Relaxed structures from a DFT study of these cases:
- the reaction N-H* + HfCp2Cl2 → N-Hf(C5H5)Cl2* + CpH (HfCp2Cl2 = dichlorobis(cyclopentadienyl)hafnium) on amorphous Si3N4 with 4.3 NH2 and 4.3 NH per nm²
- the reaction N-H* + HfCp2Cl2 → N-Hf(C5H5)2Cl* + HCl (HfCp2Cl2 = dichlorobis(cyclopentadienyl)hafnium) on amorphous Si3N4 with 4.3 NH2 and 4.3 NH per nm²
- dichlorobis(cyclopentadienyl)hafnium adsorbed on amorphous Si3N4 with 4.3 NH2 and 4.3 NH per nm²

They can include metastable forms and reference structures, such as a clean host or a free molecule. Learned potentials proposed many of the starting structures, and made any amorphous part.

A slab (C10Cl2H38HfN46Si31), relaxed in r2SCAN+rVV10 with the first 39 atoms held:
128
Lattice="10.7284 0 0 0.5929 10.8538 0 0 0 30" pbc="T T F"
H 2.188 4.547 6
H 5.754 2.33 6.18
H 10.494 4.26 6.169
H 3.997 7.335 6.398
H 6.981 8.052 6.418
H 3.483 2.948 6.589
H 6.258 10.457 6.727
H 5.228 4.858 6.786
Si 1.007 4.578 6.898
H 1.956 8.568 7.009
H 10.335 1.802 7.178
N 3.734 6.919 7.282
Si 5.192 1.868 7.478
N 3.711 2.662 7.536
N 8.811 6.255 7.483
H 2.967 10.382 7.474
N 5.474 0.144 7.553
H 8.732 0.884 7.606
H 11.187 8.916 7.608
N 0.959 6.191 7.706
Si 7.428 7.49 7.714
N 8.138 0.096 7.828
Si 4.791 5.75 7.882
Si 2.231 7.385 7.867
N 10.335 8.554 8.019
N 1.193 3.546 8.276
Si 10.277 6.88 8.401
N 3.258 10.443 8.433
Si 10.619 2.415 8.501
N 6.178 6.616 8.522
Si 6.696 0.455 8.708
N 6.376 2.136 8.84
Si 2.89 3.427 8.774
Si 9.291 9.658 8.783
Si 8.696 4.95 8.914
N 7.897 8.588 8.904
N 9.094 3.269 8.985
N 3.942 4.813 9.137
N 2.371 7.853 9.543
Si 2.256 0.796 9.613
N 0.536 1.144 9.567
Si 3.472 9.263 9.641
Si 7.495 3.031 9.846
N 9.792 5.973 9.782
N 7.278 4.75 9.902
N 3.079 2.259 9.991
N 4.974 8.642 9.99
Si 6.623 8.932 10.008
Si 6.405 6.202 10.217
N 7.103 10.533 10.341
N 9.651 10.52 10.306
Si 3.925 5.073 10.827
N 3.397 10.566 10.816
Si 10.528 0.266 10.903
Si 2.005 7.063 11.113
N 6.935 7.642 11.146
N 4.996 6.273 11.225
N 2.312 5.33 11.303
Si 10.045 5.751 11.436
N 7.785 2.461 11.469
Si 8.433 10.296 11.489
Si 3.649 2.437 11.617
N 4.65 3.77 11.6
Si 4.788 7.946 11.63
N 0.961 9.676 11.613
N 0.411 7.037 11.744
N 10.51 4.111 11.783
N 3.082 8.013 12.137
N 4.721 1.246 12.236
N 10.47 1.352 12.283
Si 9.436 2.773 12.275
N 8.968 8.816 12.314
Si 4.33 10.699 12.285
Si 1.425 4.234 12.378
Si 10.643 8.548 12.398
Si 6.434 1.742 12.532
H 5.096 4.001 12.483
N 8.756 6.04 12.519
N 2.213 2.691 12.567
Si 7.891 7.488 12.562
N 5.224 9.282 12.698
Si 2.136 9.342 12.842
N 7.266 0.277 12.857
H 6.186 9.571 12.851
H 8.434 5.267 13.09
Si 1.264 1.389 13.258
N 2.908 10.815 13.339
H 7.599 0.034 13.778
N 6.232 2.81 13.844
N 9.068 3.228 13.912
N 0.851 8.764 13.863
N 1.265 4.801 14.011
N 6.98 7.393 14.001
H 7.012 3.35 14.192
H 0.769 5.674 14.152
H 6.236 8.027 14.247
H 9.804 3.803 14.311
H 5.512 2.629 14.525
H 8.852 2.479 14.559
H 2.112 4.812 14.564
H 0.93 8.038 14.561
H 7.457 7.022 14.811
H 8.847 9.215 14.819
N 0.869 1.66 14.918
H 0.63 2.618 15.146
H 1.645 1.381 15.507
H 9.807 0.379 15.664
C 8.739 9.745 15.753
H 1.773 9.924 15.973
C 9.568 10.794 16.205
Cl 9.858 6.828 16.279
H 1.985 7.348 16.697
H 7.054 8.667 16.744
C 7.799 9.448 16.772
C 1.65 9.531 16.971
C 1.764 8.174 17.353
C 8.544 0.29 17.515
Hf 10.08 8.842 17.632
C 8.038 10.323 17.851
H 8.962 1.066 18.138
C 1.325 10.276 18.134
H 0.59 0.491 18.175
C 1.477 8.072 18.729
H 7.511 10.325 18.792
C 1.21 9.377 19.216
H 1.429 7.163 19.307
Cl 9.08 7.958 19.621
H 0.934 9.627 20.228

A slab (C10Cl2H38HfN46Si31), relaxed in r2SCAN+rVV10 with the first 39 atoms held:
128
Lattice="10.7284 0 0 0.5929 10.8538 0 0 0 30" pbc="T T F"
H 2.188 4.547 6
H 5.754 2.33 6.18
H 10.494 4.26 6.169
H 3.997 7.335 6.398
H 6.981 8.052 6.418
H 3.483 2.948 6.589
H 6.258 10.457 6.727
H 5.228 4.858 6.786
Si 1.007 4.578 6.898
H 1.956 8.568 7.009
H 10.335 1.802 7.178
N 3.734 6.919 7.282
Si 5.192 1.868 7.478
N 3.711 2.662 7.536
N 8.811 6.255 7.483
H 2.967 10.382 7.474
N 5.474 0.144 7.553
H 8.732 0.884 7.606
H 11.187 8.916 7.608
N 0.959 6.191 7.706
Si 7.428 7.49 7.714
N 8.138 0.096 7.828
Si 4.791 5.75 7.882
Si 2.231 7.385 7.867
N 10.335 8.554 8.019
N 1.193 3.546 8.276
Si 10.277 6.88 8.401
N 3.258 10.443 8.433
Si 10.619 2.415 8.501
N 6.178 6.616 8.522
Si 6.696 0.455 8.708
N 6.376 2.136 8.84
Si 2.89 3.427 8.774
Si 9.291 9.658 8.783
Si 8.696 4.95 8.914
N 7.897 8.588 8.904
N 9.094 3.269 8.985
N 3.942 4.813 9.137
N 2.371 7.853 9.543
Si 2.269 0.795 9.617
N 0.55 1.148 9.56
Si 3.486 9.26 9.632
Si 7.494 3.03 9.839
N 9.797 5.958 9.785
N 7.274 4.743 9.893
N 3.083 2.264 10
N 4.98 8.626 9.999
Si 6.635 8.924 10.037
Si 6.424 6.203 10.22
N 7.104 10.535 10.34
N 9.651 10.546 10.297
Si 3.925 5.087 10.822
N 3.432 10.56 10.81
Si 10.527 0.286 10.889
Si 1.974 7.069 11.1
N 7.003 7.609 11.126
N 5.009 6.277 11.237
N 2.313 5.346 11.308
Si 10.035 5.755 11.449
N 7.781 2.457 11.459
Si 8.438 10.346 11.491
Si 3.655 2.443 11.626
N 4.652 3.781 11.598
Si 4.724 7.94 11.622
N 0.974 9.705 11.596
N 11.111 7.069 11.708
N 10.519 4.116 11.827
N 3.042 7.997 12.138
N 4.737 1.26 12.245
N 10.475 1.37 12.266
Si 9.421 2.782 12.275
N 8.985 8.872 12.312
Si 4.372 10.7 12.275
Si 1.441 4.266 12.395
Si 10.652 8.58 12.38
Si 6.45 1.754 12.545
H 5.058 4.069 12.479
N 8.717 6.039 12.504
Si 7.94 7.54 12.546
N 2.226 2.701 12.59
N 5.234 9.269 12.626
Si 2.14 9.368 12.827
N 7.389 0.374 12.886
Si 1.26 1.399 13.226
H 8.618 5.368 13.258
N 2.932 10.835 13.321
H 5.899 9.165 13.387
H 7.884 10.664 13.718
N 6.222 2.738 13.933
N 8.986 3.238 13.893
N 0.859 8.776 13.851
N 1.384 5.039 13.954
H 6.8 3.55 14.093
H 2.225 5.574 14.141
N 7.16 7.794 14.073
H 5.268 2.906 14.209
H 8.479 2.55 14.436
H 9.799 3.522 14.426
H 6.511 7.088 14.403
H 0.978 7.983 14.466
Cl 4.729 5.583 14.599
H 1.266 4.363 14.702
N 0.762 1.805 14.841
H 7.828 7.982 14.811
H 10.606 1.379 15.089
H 3.47 8.09 15.059
H 1.442 1.512 15.533
H 3.23 3.19 15.47
C 3.397 7.896 16.119
H 1.49 6.748 16.296
H 5.674 2.877 16.539
C 3.515 3.414 16.489
C 2.366 7.171 16.767
H 5.288 8.76 16.886
Hf 4.371 5.733 16.978
C 4.802 3.251 17.055
C 4.359 8.247 17.08
H 1.63 4.237 17.337
C 2.673 3.987 17.465
Cl 6.665 6.082 17.597
C 2.678 7.121 18.149
C 3.918 7.765 18.342
C 4.747 3.695 18.395
C 3.441 4.165 18.651
H 2.073 6.663 18.915
H 5.575 3.719 19.084
H 4.448 7.866 19.277
H 3.083 4.558 19.59

A slab (C10Cl2H38HfN46Si31), relaxed in r2SCAN+rVV10 with the first 39 atoms held:
128
Lattice="10.7284 0 0 0.5929 10.8538 0 0 0 30" pbc="T T F"
H 2.188 4.547 6
H 5.754 2.33 6.18
H 10.494 4.26 6.169
H 3.997 7.335 6.398
H 6.981 8.052 6.418
H 3.483 2.948 6.589
H 6.258 10.457 6.727
H 5.228 4.858 6.786
Si 1.007 4.578 6.898
H 1.956 8.568 7.009
H 10.335 1.802 7.178
N 3.734 6.919 7.282
Si 5.192 1.868 7.478
N 3.711 2.662 7.536
N 8.811 6.255 7.483
H 2.967 10.382 7.474
N 5.474 0.144 7.553
H 8.732 0.884 7.606
H 11.187 8.916 7.608
N 0.959 6.191 7.706
Si 7.428 7.49 7.714
N 8.138 0.096 7.828
Si 4.791 5.75 7.882
Si 2.231 7.385 7.867
N 10.335 8.554 8.019
N 1.193 3.546 8.276
Si 10.277 6.88 8.401
N 3.258 10.443 8.433
Si 10.619 2.415 8.501
N 6.178 6.616 8.522
Si 6.696 0.455 8.708
N 6.376 2.136 8.84
Si 2.89 3.427 8.774
Si 9.291 9.658 8.783
Si 8.696 4.95 8.914
N 7.897 8.588 8.904
N 9.094 3.269 8.985
N 3.942 4.813 9.137
N 2.371 7.853 9.543
Si 2.266 0.796 9.615
N 0.545 1.14 9.558
Si 3.486 9.26 9.629
Si 7.494 3.03 9.836
N 9.798 5.965 9.787
N 7.275 4.742 9.894
N 3.076 2.264 10.002
N 4.98 8.625 9.996
Si 6.638 8.92 10.039
Si 6.424 6.201 10.219
N 7.104 10.533 10.343
N 9.648 10.536 10.305
Si 3.919 5.093 10.824
N 3.432 10.56 10.806
Si 10.531 0.266 10.89
Si 1.964 7.067 11.099
N 7.025 7.597 11.109
N 5.011 6.281 11.247
N 2.293 5.342 11.272
Si 10.031 5.747 11.449
N 7.781 2.458 11.458
Si 8.433 10.346 11.501
Si 3.649 2.448 11.629
N 4.63 3.791 11.606
Si 4.709 7.943 11.614
N 0.975 9.68 11.597
N 10.514 4.11 11.812
N 11.112 7.051 11.759
N 3.037 7.994 12.134
N 4.74 1.267 12.243
N 10.479 1.354 12.261
Si 9.431 2.77 12.266
N 8.978 8.871 12.338
Si 4.379 10.703 12.263
Si 1.45 4.257 12.384
Si 10.647 8.579 12.416
Si 6.448 1.768 12.535
H 5.081 4.015 12.488
N 8.721 6.034 12.514
Si 7.931 7.532 12.543
N 2.218 2.697 12.594
N 5.254 9.275 12.594
Si 2.147 9.369 12.835
N 7.385 0.386 12.898
Si 1.262 1.389 13.228
H 8.577 5.347 13.245
N 2.946 10.833 13.315
H 5.815 9.132 13.43
H 7.828 10.648 13.704
N 6.186 2.868 13.834
N 9.009 3.182 13.908
N 0.863 8.819 13.868
N 1.531 4.967 13.953
N 7.113 7.756 14.048
H 1.105 5.875 14.08
H 6.97 3.378 14.217
H 8.64 2.387 14.42
H 9.847 3.471 14.404
H 3.256 6.844 14.414
H 6.431 7.072 14.353
H 5.493 2.602 14.517
H 1.254 4.361 14.715
H 0.94 8.199 14.663
N 0.755 1.777 14.839
H 7.736 7.95 14.822
H 5.025 4.931 14.911
H 10.666 1.249 15.121
C 3.983 6.866 15.21
H 1.478 1.596 15.525
H 3.168 3.359 15.49
C 4.911 5.84 15.483
C 4.166 7.892 16.171
H 3.581 8.796 16.246
C 3.162 3.49 16.564
C 5.666 6.226 16.629
Cl 1.174 6.701 16.857
H 0.999 3.754 17.006
C 5.214 7.505 17.029
H 5.32 3.371 17.122
H 6.463 5.664 17.092
C 4.293 3.508 17.423
C 2.014 3.697 17.365
Hf 3.357 5.824 17.399
H 5.567 8.055 17.886
C 3.842 3.753 18.736
C 2.431 3.879 18.698
H 1.796 4.111 19.539
H 4.461 3.864 19.612
Cl 3.546 6.825 19.564

A slab (C10Cl2H38HfN46Si31), relaxed in r2SCAN+rVV10 with the first 39 atoms held:
128
Lattice="10.7284 0 0 0.5929 10.8538 0 0 0 30" pbc="T T F"
H 2.188 4.547 6
H 5.754 2.33 6.18
H 10.494 4.26 6.169
H 3.997 7.335 6.398
H 6.981 8.052 6.418
H 3.483 2.948 6.589
H 6.258 10.457 6.727
H 5.228 4.858 6.786
Si 1.007 4.578 6.898
H 1.956 8.568 7.009
H 10.335 1.802 7.178
N 3.734 6.919 7.282
Si 5.192 1.868 7.478
N 3.711 2.662 7.536
N 8.811 6.255 7.483
H 2.967 10.382 7.474
N 5.474 0.144 7.553
H 8.732 0.884 7.606
H 11.187 8.916 7.608
N 0.959 6.191 7.706
Si 7.428 7.49 7.714
N 8.138 0.096 7.828
Si 4.791 5.75 7.882
Si 2.231 7.385 7.867
N 10.335 8.554 8.019
N 1.193 3.546 8.276
Si 10.277 6.88 8.401
N 3.258 10.443 8.433
Si 10.619 2.415 8.501
N 6.178 6.616 8.522
Si 6.696 0.455 8.708
N 6.376 2.136 8.84
Si 2.89 3.427 8.774
Si 9.291 9.658 8.783
Si 8.696 4.95 8.914
N 7.897 8.588 8.904
N 9.094 3.269 8.985
N 3.942 4.813 9.137
N 2.371 7.853 9.543
Si 2.259 0.794 9.615
N 0.536 1.136 9.561
Si 3.486 9.26 9.63
Si 7.496 3.03 9.836
N 9.806 5.957 9.787
N 7.272 4.739 9.885
N 3.073 2.26 9.997
N 4.98 8.63 10.006
Si 6.641 8.914 10.04
Si 6.425 6.199 10.215
N 7.097 10.53 10.344
N 9.637 10.521 10.318
Si 3.917 5.101 10.823
N 3.42 10.558 10.809
Si 10.519 0.267 10.894
Si 1.958 7.071 11.102
N 7.044 7.585 11.091
N 5.013 6.285 11.246
N 2.29 5.351 11.267
Si 10.035 5.74 11.45
N 7.789 2.466 11.459
Si 8.415 10.34 11.514
Si 3.653 2.451 11.619
N 4.628 3.796 11.597
Si 4.707 7.942 11.62
N 0.955 9.678 11.603
N 10.532 4.114 11.844
N 11.102 7.057 11.766
N 3.034 7.993 12.144
N 4.741 1.272 12.236
N 10.48 1.353 12.269
Si 9.433 2.774 12.278
Si 4.381 10.709 12.259
Si 1.472 4.268 12.4
Si 10.623 8.579 12.425
N 8.942 8.865 12.383
Si 6.448 1.783 12.54
H 5.075 4.019 12.482
N 8.705 6.003 12.493
Si 7.911 7.497 12.548
N 2.223 2.697 12.581
N 5.266 9.28 12.588
Si 2.138 9.368 12.822
N 7.385 0.399 12.9
Si 1.269 1.401 13.214
H 8.622 5.34 13.256
N 2.939 10.831 13.312
H 5.704 9.131 13.488
H 7.831 10.688 13.725
N 6.183 2.895 13.817
N 9.009 3.175 13.92
N 0.854 8.827 13.873
N 1.632 4.991 13.957
N 7.026 7.557 14.031
H 1.334 5.952 14.053
H 6.945 3.437 14.196
H 8.59 2.393 14.413
H 9.859 3.404 14.427
H 6.69 6.68 14.406
H 5.436 2.708 14.467
H 0.957 8.167 14.63
H 1.338 4.437 14.75
N 0.799 1.836 14.831
H 4.203 7.982 14.848
H 7.414 8.103 14.788
H 10.791 1.251 15.209
H 1.584 1.81 15.472
H 2.93 10.166 15.69
C 3.771 8.118 15.829
Cl 6.017 10.544 15.854
C 3.097 9.281 16.287
H 4.251 6.207 16.846
C 3.793 7.182 16.881
Cl 6.852 7.395 17.503
C 2.718 9.062 17.627
Hf 5.195 9.137 17.631
C 3.169 7.767 18.007
H 5.848 1.123 18.318
H 2.176 9.753 18.254
C 5.472 0.297 18.899
H 3.026 7.298 18.969
H 3.299 0.761 19.059
H 7.864 9.877 19.167
C 4.121 0.093 19.266
C 6.814 10.049 19.348
C 5.934 9.167 20.027
C 4.642 9.727 19.989
H 3.751 9.3 20.422
H 6.205 8.219 20.465

A slab (C10Cl2H38HfN46Si31), relaxed in r2SCAN+rVV10 with the first 39 atoms held:
128
Lattice="10.7284 0 0 0.5929 10.8538 0 0 0 30" pbc="T T F"
H 2.188 4.547 6
H 5.754 2.33 6.18
H 10.494 4.26 6.169
H 3.997 7.335 6.398
H 6.981 8.052 6.418
H 3.483 2.948 6.589
H 6.258 10.457 6.727
H 5.228 4.858 6.786
Si 1.007 4.578 6.898
H 1.956 8.568 7.009
H 10.335 1.802 7.178
N 3.734 6.919 7.282
Si 5.192 1.868 7.478
N 3.711 2.662 7.536
N 8.811 6.255 7.483
H 2.967 10.382 7.474
N 5.474 0.144 7.553
H 8.732 0.884 7.606
H 11.187 8.916 7.608
N 0.959 6.191 7.706
Si 7.428 7.49 7.714
N 8.138 0.096 7.828
Si 4.791 5.75 7.882
Si 2.231 7.385 7.867
N 10.335 8.554 8.019
N 1.193 3.546 8.276
Si 10.277 6.88 8.401
N 3.258 10.443 8.433
Si 10.619 2.415 8.501
N 6.178 6.616 8.522
Si 6.696 0.455 8.708
N 6.376 2.136 8.84
Si 2.89 3.427 8.774
Si 9.291 9.658 8.783
Si 8.696 4.95 8.914
N 7.897 8.588 8.904
N 9.094 3.269 8.985
N 3.942 4.813 9.137
N 2.371 7.853 9.543
Si 2.269 0.799 9.617
N 0.545 1.135 9.554
Si 3.49 9.261 9.629
Si 7.496 3.033 9.831
N 9.79 5.974 9.782
N 7.271 4.742 9.886
N 3.075 2.277 10.019
N 4.983 8.626 9.993
Si 6.639 8.919 10.042
Si 6.422 6.202 10.217
N 7.103 10.535 10.348
N 9.647 10.507 10.312
Si 3.903 5.102 10.817
N 3.446 10.568 10.801
Si 10.528 0.256 10.885
Si 1.964 7.07 11.106
N 7.029 7.593 11.11
N 5.003 6.286 11.229
N 2.284 5.343 11.275
Si 10.027 5.754 11.436
N 7.78 2.471 11.451
Si 8.427 10.319 11.513
Si 4.711 7.945 11.616
N 0.975 9.679 11.609
Si 3.619 2.465 11.66
N 4.591 3.83 11.699
N 10.518 4.119 11.77
N 11.107 7.053 11.76
N 3.041 7.995 12.138
N 10.473 1.353 12.241
Si 9.45 2.775 12.241
N 4.739 1.3 12.265
Si 4.387 10.713 12.26
Si 1.418 4.262 12.398
Si 10.645 8.577 12.427
N 8.968 8.855 12.374
Si 6.461 1.753 12.537
N 8.712 6.016 12.501
N 2.194 2.703 12.635
H 4.671 4.236 12.631
Si 7.916 7.511 12.561
N 5.264 9.287 12.582
Si 2.156 9.365 12.841
N 7.356 0.359 12.881
Si 1.233 1.368 13.255
H 8.609 5.344 13.25
N 2.954 10.834 13.303
H 5.825 9.133 13.413
H 5.789 3.608 13.735
H 8.073 10.822 13.803
N 9.11 3.215 13.89
N 0.869 8.815 13.873
N 6.416 2.838 13.952
H 7.358 3.29 13.957
N 1.298 4.926 13.989
H 1.043 5.907 14.007
N 7.049 7.647 14.045
H 9.934 3.676 14.279
H 6.413 6.914 14.346
H 8.921 2.419 14.497
H 2.132 4.807 14.553
H 0.962 8.179 14.65
H 3.319 2.487 14.821
H 7.545 8.041 14.831
N 0.659 1.615 14.854
Cl 4.746 4.995 15.018
H 10.545 1.092 15.064
H 4.727 0.236 15.15
H 1.34 1.421 15.577
H 7.892 5.395 15.701
C 3.722 2.119 15.753
C 4.471 0.942 15.924
Cl 7.653 0.928 16.013
Hf 6.017 2.886 16.254
H 9.153 3.222 16.632
C 7.616 4.821 16.574
C 3.666 2.792 17.002
C 8.281 3.685 17.064
H 3.178 3.736 17.187
C 4.883 0.876 17.277
H 5.801 5.884 17.321
C 6.512 5.083 17.432
H 5.502 0.109 17.712
C 4.367 2.005 17.944
C 7.571 3.208 18.193
C 6.5 4.102 18.436
H 7.819 2.329 18.767
H 4.489 2.222 18.993
H 5.791 4.044 19.246

A slab (C10Cl2H38HfN46Si31), relaxed in r2SCAN+rVV10 with the first 39 atoms held:
128
Lattice="10.7284 0 0 0.5929 10.8538 0 0 0 30" pbc="T T F"
H 2.188 4.547 6
H 5.754 2.33 6.18
H 10.494 4.26 6.169
H 3.997 7.335 6.398
H 6.981 8.052 6.418
H 3.483 2.948 6.589
H 6.258 10.457 6.727
H 5.228 4.858 6.786
Si 1.007 4.578 6.898
H 1.956 8.568 7.009
H 10.335 1.802 7.178
N 3.734 6.919 7.282
Si 5.192 1.868 7.478
N 3.711 2.662 7.536
N 8.811 6.255 7.483
H 2.967 10.382 7.474
N 5.474 0.144 7.553
H 8.732 0.884 7.606
H 11.187 8.916 7.608
N 0.959 6.191 7.706
Si 7.428 7.49 7.714
N 8.138 0.096 7.828
Si 4.791 5.75 7.882
Si 2.231 7.385 7.867
N 10.335 8.554 8.019
N 1.193 3.546 8.276
Si 10.277 6.88 8.401
N 3.258 10.443 8.433
Si 10.619 2.415 8.501
N 6.178 6.616 8.522
Si 6.696 0.455 8.708
N 6.376 2.136 8.84
Si 2.89 3.427 8.774
Si 9.291 9.658 8.783
Si 8.696 4.95 8.914
N 7.897 8.588 8.904
N 9.094 3.269 8.985
N 3.942 4.813 9.137
N 2.371 7.853 9.543
Si 2.256 0.796 9.613
N 0.535 1.144 9.569
Si 3.472 9.262 9.64
Si 7.496 3.031 9.847
N 9.792 5.973 9.783
N 7.278 4.749 9.902
N 3.079 2.259 9.991
N 4.974 8.642 9.989
Si 6.623 8.932 10.007
Si 6.405 6.202 10.216
N 7.102 10.532 10.341
N 9.65 10.518 10.308
Si 3.924 5.074 10.827
N 3.397 10.565 10.815
Si 10.527 0.266 10.904
Si 2.003 7.064 11.114
N 6.938 7.64 11.143
N 4.996 6.274 11.225
N 2.311 5.332 11.302
Si 10.045 5.751 11.436
N 7.785 2.462 11.47
Si 8.431 10.293 11.491
Si 3.651 2.438 11.616
N 4.65 3.771 11.6
Si 4.785 7.946 11.627
N 0.96 9.676 11.613
N 0.409 7.039 11.747
N 10.51 4.111 11.782
N 3.081 8.013 12.138
N 4.723 1.246 12.235
N 10.47 1.351 12.287
Si 9.437 2.774 12.277
N 8.964 8.815 12.322
Si 4.332 10.7 12.282
Si 1.426 4.235 12.378
Si 10.64 8.549 12.403
Si 6.436 1.742 12.533
H 5.095 4.002 12.484
N 8.755 6.038 12.519
N 2.214 2.692 12.566
Si 7.888 7.485 12.562
N 5.224 9.281 12.695
Si 2.138 9.344 12.842
N 7.265 0.274 12.859
H 6.187 9.568 12.852
H 8.434 5.265 13.089
Si 1.266 1.39 13.257
N 2.912 10.818 13.337
H 7.613 0.038 13.776
N 6.235 2.809 13.846
N 9.071 3.227 13.915
N 0.854 8.769 13.862
N 1.266 4.805 14.01
N 6.959 7.381 13.989
H 0.789 5.688 14.148
H 7.016 3.348 14.191
H 6.179 7.975 14.22
H 9.802 3.813 14.309
H 5.524 2.618 14.534
H 8.858 2.48 14.566
H 2.107 4.791 14.571
H 0.923 8.049 14.565
H 7.394 6.967 14.801
N 0.872 1.654 14.917
H 0.55 2.588 15.137
H 8.217 9.082 15.125
H 10.34 10.744 15.09
H 1.679 1.458 15.498
C 8.509 9.756 15.916
C 9.628 10.624 15.894
H 1.89 10.12 16.112
Cl 9.777 6.901 16.229
H 1.972 7.451 16.332
C 1.756 9.554 17.022
C 9.074 0.448 17.139
C 1.796 8.149 17.136
C 7.883 9.869 17.174
H 9.799 1.195 17.417
H 7.035 9.298 17.52
Hf 10.159 8.888 17.582
C 8.604 10.824 17.935
C 1.484 10.077 18.317
C 1.522 7.797 18.476
H 0.82 0.266 18.58
H 1.428 6.796 18.866
H 7.794 0.26 18.952
C 1.348 8.992 19.209
Cl 9.088 8.08 19.569
H 1.102 9.059 20.257

A slab (H28N46Si31), relaxed in r2SCAN+rVV10 with the first 39 atoms held:
105
Lattice="10.7284 0 0 0.5929 10.8538 0 0 0 30" pbc="T T F"
H 2.188 4.547 6
H 5.754 2.33 6.18
H 10.494 4.26 6.169
H 3.997 7.335 6.398
H 6.981 8.052 6.418
H 3.483 2.948 6.589
H 6.258 10.457 6.727
H 5.228 4.858 6.786
Si 1.007 4.578 6.898
H 1.956 8.568 7.009
H 10.335 1.802 7.178
N 3.734 6.919 7.282
Si 5.192 1.868 7.478
N 3.711 2.662 7.536
N 8.811 6.255 7.483
H 2.967 10.382 7.474
N 5.474 0.144 7.553
H 8.732 0.884 7.606
H 11.187 8.916 7.608
N 0.959 6.191 7.706
Si 7.428 7.49 7.714
N 8.138 0.096 7.828
Si 4.791 5.75 7.882
Si 2.231 7.385 7.867
N 10.335 8.554 8.019
N 1.193 3.546 8.276
Si 10.277 6.88 8.401
N 3.258 10.443 8.433
Si 10.619 2.415 8.501
N 6.178 6.616 8.522
Si 6.696 0.455 8.708
N 6.376 2.136 8.84
Si 2.89 3.427 8.774
Si 9.291 9.658 8.783
Si 8.696 4.95 8.914
N 7.897 8.588 8.904
N 9.094 3.269 8.985
N 3.942 4.813 9.137
N 2.371 7.853 9.543
Si 2.256 0.797 9.612
N 0.537 1.14 9.561
Si 3.472 9.264 9.64
Si 7.495 3.03 9.847
N 9.789 5.978 9.785
N 7.28 4.75 9.906
N 3.078 2.261 9.994
N 4.974 8.642 9.99
Si 6.623 8.932 10.008
Si 6.404 6.203 10.217
N 7.104 10.533 10.341
N 9.654 10.519 10.303
Si 3.922 5.075 10.826
N 3.396 10.567 10.814
Si 10.532 0.262 10.9
Si 2.002 7.067 11.113
N 6.935 7.641 11.147
N 4.995 6.274 11.225
N 2.307 5.333 11.292
Si 10.042 5.755 11.439
N 7.783 2.456 11.467
Si 8.437 10.294 11.486
Si 3.644 2.439 11.623
N 4.641 3.773 11.606
Si 4.783 7.947 11.63
N 0.96 9.67 11.616
N 10.507 4.113 11.776
N 0.41 7.036 11.756
N 3.079 8.013 12.141
N 4.72 1.247 12.239
N 10.473 1.352 12.269
Si 9.439 2.767 12.266
N 8.97 8.815 12.308
Si 4.325 10.701 12.285
Si 1.424 4.234 12.365
Si 10.642 8.549 12.411
Si 6.435 1.735 12.535
H 5.097 4.005 12.485
N 8.76 6.048 12.538
N 2.204 2.691 12.571
Si 7.892 7.498 12.564
N 5.222 9.285 12.693
H 6.186 9.578 12.835
N 7.268 0.267 12.861
Si 2.134 9.346 12.851
H 8.397 5.258 13.058
Si 1.256 1.388 13.269
N 2.906 10.818 13.337
H 7.628 0.012 13.768
N 6.242 2.807 13.845
N 9.08 3.216 13.91
N 0.85 8.774 13.871
N 1.292 4.835 13.996
N 6.971 7.421 14
H 0.946 5.786 14.056
H 7.042 3.312 14.202
H 6.221 8.051 14.234
H 9.831 3.8 14.272
H 8.973 2.434 14.547
H 5.512 2.639 14.519
H 2.153 4.777 14.527
H 0.948 8.105 14.62
H 7.401 7.014 14.816
N 0.826 1.661 14.908
H 0.718 2.619 15.209
H 1.414 1.157 15.556
